Relaxed structures from a DFT study of SiClOH adsorbed on Si-terminated tetragonal MoSi2(112)

They can include metastable forms and reference structures, such as a clean host or a free molecule. Learned potentials proposed many of the starting structures, and made any amorphous part.

A slab (ClHMo24OSi61), relaxed in rev-vdW-DF2 with the first 48 atoms held:
88
Lattice="12.8556 0 0 -3.222 9.6417 0 0 0 25" pbc="T T F"
Si 3.178 3.18 6
Si 9.606 3.18 6
Si -0.039 6.394 6
Si 6.389 6.394 6
Si 3.172 9.608 6
Si 9.6 9.608 6
Si 5.609 2.397 6.673
Si 12.036 2.397 6.673
Si 2.392 5.611 6.673
Si 8.82 5.611 6.673
Si -0.825 8.825 6.673
Si 5.603 8.825 6.673
Mo 1.581 1.583 7.321
Mo 8.009 1.583 7.321
Mo 4.793 4.797 7.321
Mo 11.22 4.797 7.321
Mo 1.576 8.011 7.321
Mo 8.004 8.011 7.321
Si 3.982 0.769 7.968
Si 10.41 0.769 7.968
Si 0.765 3.983 7.968
Si 7.193 3.983 7.968
Si 3.977 7.197 7.968
Si 10.404 7.197 7.968
Si 3.196 3.199 8.641
Si 9.624 3.199 8.641
Si -0.02 6.413 8.641
Si 6.407 6.413 8.641
Si 3.191 9.627 8.641
Si 9.619 9.627 8.641
Mo 5.597 2.385 9.289
Mo 12.024 2.385 9.289
Mo 2.38 5.599 9.289
Mo 8.808 5.599 9.289
Mo -0.836 8.813 9.289
Mo 5.591 8.813 9.289
Si 1.57 1.571 9.937
Si 7.997 1.571 9.937
Si 4.781 4.785 9.937
Si 11.209 4.785 9.937
Si 1.564 7.999 9.937
Si 7.992 7.999 9.937
Si 4 0.787 10.609
Si 10.428 0.787 10.609
Si 0.784 4.001 10.609
Si 7.212 4.001 10.609
Si 3.995 7.215 10.609
Si 10.423 7.215 10.609
Mo 3.2 3.187 11.278
Mo 9.609 3.193 11.265
Mo -0.013 6.416 11.309
Mo 6.403 6.398 11.257
Mo 3.179 9.621 11.263
Mo 9.605 9.62 11.26
Si 5.607 8.83 11.844
Si 5.606 2.395 11.851
Si 12.034 2.397 11.854
Si 2.378 5.62 11.916
Si 8.819 5.61 11.852
Si -0.809 8.816 11.853
Si 1.55 1.583 12.706
Si 8.01 1.577 12.715
Si 4.817 4.796 12.679
Si 11.194 4.783 12.722
Si 1.599 8.02 12.7
Si 7.994 8.005 12.719
Mo 0.79 3.998 13.145
Mo 4.037 7.231 13.143
Mo 4.022 0.806 13.181
Mo 10.443 0.813 13.177
Mo 7.225 4.025 13.175
Mo 10.434 7.242 13.162
Si 12.764 0.006 13.856
Si 3.168 3.127 13.862
Si 9.59 3.208 13.87
Si -0.128 6.355 13.887
Si 6.401 6.404 13.855
Si 3.202 9.582 13.853
Si 5.786 2.328 14.331
Si -0.861 2.576 14.343
Si 8.829 5.722 14.342
Si 5.666 8.844 14.321
Si -0.989 9.095 14.312
Si 2.758 5.424 14.43
Si 1.218 6.43 15.856
H 1.617 8.626 16.068
O 1.465 7.856 16.649
Cl 0.271 5.265 17.282

A slab (ClHMo24OSi61), relaxed in rev-vdW-DF2 with the first 48 atoms held:
88
Lattice="12.8556 0 0 -3.222 9.6417 0 0 0 25" pbc="T T F"
Si 3.178 3.18 6
Si 9.606 3.18 6
Si -0.039 6.394 6
Si 6.389 6.394 6
Si 3.172 9.608 6
Si 9.6 9.608 6
Si 5.609 2.397 6.673
Si 12.036 2.397 6.673
Si 2.392 5.611 6.673
Si 8.82 5.611 6.673
Si -0.825 8.825 6.673
Si 5.603 8.825 6.673
Mo 1.581 1.583 7.321
Mo 8.009 1.583 7.321
Mo 4.793 4.797 7.321
Mo 11.22 4.797 7.321
Mo 1.576 8.011 7.321
Mo 8.004 8.011 7.321
Si 3.982 0.769 7.968
Si 10.41 0.769 7.968
Si 0.765 3.983 7.968
Si 7.193 3.983 7.968
Si 3.977 7.197 7.968
Si 10.404 7.197 7.968
Si 3.196 3.199 8.641
Si 9.624 3.199 8.641
Si -0.02 6.413 8.641
Si 6.407 6.413 8.641
Si 3.191 9.627 8.641
Si 9.619 9.627 8.641
Mo 5.597 2.385 9.289
Mo 12.024 2.385 9.289
Mo 2.38 5.599 9.289
Mo 8.808 5.599 9.289
Mo -0.836 8.813 9.289
Mo 5.591 8.813 9.289
Si 1.57 1.571 9.937
Si 7.997 1.571 9.937
Si 4.781 4.785 9.937
Si 11.209 4.785 9.937
Si 1.564 7.999 9.937
Si 7.992 7.999 9.937
Si 4 0.787 10.609
Si 10.428 0.787 10.609
Si 0.784 4.001 10.609
Si 7.212 4.001 10.609
Si 3.995 7.215 10.609
Si 10.423 7.215 10.609
Mo 3.188 3.19 11.279
Mo 9.619 3.186 11.263
Mo -0.027 6.399 11.259
Mo 6.398 6.399 11.26
Mo 3.181 9.615 11.265
Mo 9.609 9.624 11.265
Si 2.371 5.63 11.849
Si 8.825 5.615 11.85
Si 5.601 8.827 11.848
Si 5.605 2.397 11.854
Si 12.046 2.4 11.917
Si -0.825 8.833 11.856
Si 1.569 1.575 12.738
Si 8.019 1.564 12.723
Si 4.841 4.784 12.672
Si 11.232 4.771 12.737
Si 1.594 7.993 12.729
Si 8.012 7.988 12.731
Mo 4.024 0.802 13.174
Mo 10.431 0.794 13.152
Mo 7.239 4.024 13.175
Mo 0.825 4.051 13.228
Mo -2.408 7.233 13.167
Mo 4.037 7.252 13.172
Si 0.002 6.368 13.837
Si 9.659 9.553 13.846
Si 3.21 3.083 13.883
Si 9.654 3.147 13.855
Si 6.441 6.361 13.861
Si 3.211 9.561 13.865
Si 5.89 2.259 14.326
Si 2.831 5.41 14.27
Si 9.054 5.512 14.333
Si -0.555 8.685 14.348
Si 5.849 8.724 14.33
Si 12.142 2.105 14.514
Si 0.403 3.739 15.681
O 1.656 3.317 16.688
Cl -0.88 4.896 16.882
H 1.444 3.216 17.631

A slab (ClHMo24OSi61), relaxed in rev-vdW-DF2 with the first 48 atoms held:
88
Lattice="12.8556 0 0 -3.222 9.6417 0 0 0 25" pbc="T T F"
Si 3.178 3.18 6
Si 9.606 3.18 6
Si -0.039 6.394 6
Si 6.389 6.394 6
Si 3.172 9.608 6
Si 9.6 9.608 6
Si 5.609 2.397 6.673
Si 12.036 2.397 6.673
Si 2.392 5.611 6.673
Si 8.82 5.611 6.673
Si -0.825 8.825 6.673
Si 5.603 8.825 6.673
Mo 1.581 1.583 7.321
Mo 8.009 1.583 7.321
Mo 4.793 4.797 7.321
Mo 11.22 4.797 7.321
Mo 1.576 8.011 7.321
Mo 8.004 8.011 7.321
Si 3.982 0.769 7.968
Si 10.41 0.769 7.968
Si 0.765 3.983 7.968
Si 7.193 3.983 7.968
Si 3.977 7.197 7.968
Si 10.404 7.197 7.968
Si 3.196 3.199 8.641
Si 9.624 3.199 8.641
Si -0.02 6.413 8.641
Si 6.407 6.413 8.641
Si 3.191 9.627 8.641
Si 9.619 9.627 8.641
Mo 5.597 2.385 9.289
Mo 12.024 2.385 9.289
Mo 2.38 5.599 9.289
Mo 8.808 5.599 9.289
Mo -0.836 8.813 9.289
Mo 5.591 8.813 9.289
Si 1.57 1.571 9.937
Si 7.997 1.571 9.937
Si 4.781 4.785 9.937
Si 11.209 4.785 9.937
Si 1.564 7.999 9.937
Si 7.992 7.999 9.937
Si 4 0.787 10.609
Si 10.428 0.787 10.609
Si 0.784 4.001 10.609
Si 7.212 4.001 10.609
Si 3.995 7.215 10.609
Si 10.423 7.215 10.609
Mo 3.189 3.19 11.277
Mo 9.618 3.187 11.261
Mo -0.029 6.4 11.256
Mo 6.399 6.399 11.26
Mo 3.181 9.615 11.265
Mo 9.611 9.623 11.267
Si 2.373 5.629 11.848
Si 5.602 8.826 11.85
Si 5.606 2.398 11.852
Si 12.043 2.401 11.918
Si 8.827 5.613 11.854
Si -0.827 8.834 11.857
Si 1.57 1.581 12.74
Si 8.019 1.565 12.726
Si 4.837 4.784 12.677
Si 11.228 4.77 12.73
Si 1.598 7.999 12.724
Si 8.011 7.987 12.732
Mo 4.024 0.805 13.174
Mo 10.432 0.794 13.151
Mo 7.238 4.024 13.174
Mo 0.819 4.055 13.22
Mo -2.406 7.229 13.176
Mo 4.036 7.25 13.172
Si 0.014 6.379 13.82
Si 9.658 9.547 13.847
Si 3.206 3.09 13.884
Si 9.653 3.148 13.854
Si 6.439 6.367 13.86
Si 3.211 9.564 13.867
Si 5.88 2.267 14.324
Si 2.812 5.413 14.276
Si 9.022 5.524 14.346
Si -0.549 8.691 14.35
Si 5.834 8.738 14.335
Si -0.687 2.1 14.505
Si 0.258 3.835 15.687
H -1.493 5.194 16.121
O -0.729 4.808 16.593
Cl 1.697 3.285 17.089

A slab (ClHMo24OSi61), relaxed in rev-vdW-DF2 with the first 48 atoms held:
88
Lattice="12.8556 0 0 -3.222 9.6417 0 0 0 25" pbc="T T F"
Si 3.178 3.18 6
Si 9.606 3.18 6
Si -0.039 6.394 6
Si 6.389 6.394 6
Si 3.172 9.608 6
Si 9.6 9.608 6
Si 5.609 2.397 6.673
Si 12.036 2.397 6.673
Si 2.392 5.611 6.673
Si 8.82 5.611 6.673
Si -0.825 8.825 6.673
Si 5.603 8.825 6.673
Mo 1.581 1.583 7.321
Mo 8.009 1.583 7.321
Mo 4.793 4.797 7.321
Mo 11.22 4.797 7.321
Mo 1.576 8.011 7.321
Mo 8.004 8.011 7.321
Si 3.982 0.769 7.968
Si 10.41 0.769 7.968
Si 0.765 3.983 7.968
Si 7.193 3.983 7.968
Si 3.977 7.197 7.968
Si 10.404 7.197 7.968
Si 3.196 3.199 8.641
Si 9.624 3.199 8.641
Si -0.02 6.413 8.641
Si 6.407 6.413 8.641
Si 3.191 9.627 8.641
Si 9.619 9.627 8.641
Mo 5.597 2.385 9.289
Mo 12.024 2.385 9.289
Mo 2.38 5.599 9.289
Mo 8.808 5.599 9.289
Mo -0.836 8.813 9.289
Mo 5.591 8.813 9.289
Si 1.57 1.571 9.937
Si 7.997 1.571 9.937
Si 4.781 4.785 9.937
Si 11.209 4.785 9.937
Si 1.564 7.999 9.937
Si 7.992 7.999 9.937
Si 4 0.787 10.609
Si 10.428 0.787 10.609
Si 0.784 4.001 10.609
Si 7.212 4.001 10.609
Si 3.995 7.215 10.609
Si 10.423 7.215 10.609
Mo 3.189 3.184 11.259
Mo 9.615 3.185 11.26
Mo -0.03 6.411 11.266
Mo 6.398 6.401 11.264
Mo 3.184 9.618 11.277
Mo 9.613 9.614 11.264
Si 8.817 5.612 11.848
Si 5.588 2.416 11.851
Si 12.041 2.401 11.851
Si 2.39 5.62 11.856
Si -0.815 8.828 11.917
Si 5.6 8.825 11.854
Si 1.593 1.557 12.737
Si 8.058 1.572 12.67
Si 4.81 4.777 12.73
Si 11.229 4.776 12.733
Si 1.565 8.005 12.741
Si 8.013 7.991 12.722
Mo 4.044 0.837 13.226
Mo 10.456 0.81 13.176
Mo 0.808 4.021 13.168
Mo 7.253 4.037 13.173
Mo 4.019 7.23 13.173
Mo 10.424 7.222 13.151
Si 3.214 3.153 13.84
Si 0.021 6.346 13.848
Si 9.658 3.148 13.861
Si 6.427 6.346 13.864
Si 3.211 9.514 13.876
Si 9.646 9.576 13.854
Si 6.042 2.197 14.278
Si -0.587 2.302 14.337
Si 2.663 5.473 14.347
Si 9.063 5.511 14.331
Si 5.887 8.684 14.326
Si -0.737 8.548 14.513
Si 3.617 0.53 15.68
O 2.755 1.64 16.562
Cl 1.799 9.366 17.031
H 2.636 1.448 17.508

A slab (ClHMo24OSi61), relaxed in rev-vdW-DF2 with the first 48 atoms held:
88
Lattice="12.8556 0 0 -3.222 9.6417 0 0 0 25" pbc="T T F"
Si 3.178 3.18 6
Si 9.606 3.18 6
Si -0.039 6.394 6
Si 6.389 6.394 6
Si 3.172 9.608 6
Si 9.6 9.608 6
Si 5.609 2.397 6.673
Si 12.036 2.397 6.673
Si 2.392 5.611 6.673
Si 8.82 5.611 6.673
Si -0.825 8.825 6.673
Si 5.603 8.825 6.673
Mo 1.581 1.583 7.321
Mo 8.009 1.583 7.321
Mo 4.793 4.797 7.321
Mo 11.22 4.797 7.321
Mo 1.576 8.011 7.321
Mo 8.004 8.011 7.321
Si 3.982 0.769 7.968
Si 10.41 0.769 7.968
Si 0.765 3.983 7.968
Si 7.193 3.983 7.968
Si 3.977 7.197 7.968
Si 10.404 7.197 7.968
Si 3.196 3.199 8.641
Si 9.624 3.199 8.641
Si -0.02 6.413 8.641
Si 6.407 6.413 8.641
Si 3.191 9.627 8.641
Si 9.619 9.627 8.641
Mo 5.597 2.385 9.289
Mo 12.024 2.385 9.289
Mo 2.38 5.599 9.289
Mo 8.808 5.599 9.289
Mo -0.836 8.813 9.289
Mo 5.591 8.813 9.289
Si 1.57 1.571 9.937
Si 7.997 1.571 9.937
Si 4.781 4.785 9.937
Si 11.209 4.785 9.937
Si 1.564 7.999 9.937
Si 7.992 7.999 9.937
Si 4 0.787 10.609
Si 10.428 0.787 10.609
Si 0.784 4.001 10.609
Si 7.212 4.001 10.609
Si 3.995 7.215 10.609
Si 10.423 7.215 10.609
Mo 3.189 3.203 11.282
Mo 9.616 3.184 11.265
Mo -0.02 6.4 11.262
Mo 6.389 6.405 11.285
Mo 3.189 9.592 11.295
Mo 9.6 9.616 11.255
Si 12.037 2.406 11.845
Si 2.376 5.625 11.837
Si 5.617 2.394 11.861
Si 8.828 5.629 11.852
Si 5.616 8.846 11.855
Si -0.846 8.813 11.97
Si 1.593 7.981 12.547
Si 1.603 1.531 12.711
Si 8.065 1.596 12.729
Si 4.819 4.772 12.686
Si 11.229 4.755 12.711
Si 8.039 7.995 12.707
Mo 4.077 0.797 13.171
Mo 10.477 0.817 13.173
Mo 0.803 4.048 13.18
Mo 7.237 4.029 13.173
Mo 4.021 7.239 13.232
Mo 10.414 7.193 13.15
Si 6.484 0.034 13.826
Si 3.197 3.044 13.879
Si 9.671 3.125 13.878
Si 6.42 6.309 13.895
Si -0.082 6.393 13.871
Si -3.144 9.505 13.902
Si -0.459 2.213 14.287
Si 5.809 2.372 14.344
Si 2.747 5.301 14.295
Si 9.114 5.458 14.322
Si 6.036 8.632 14.304
Si 0.841 8.511 14.814
Si 2.959 7.625 15.491
O 2.641 5.844 16.041
H 1.858 5.588 16.574
Cl 3.887 8.318 17.238
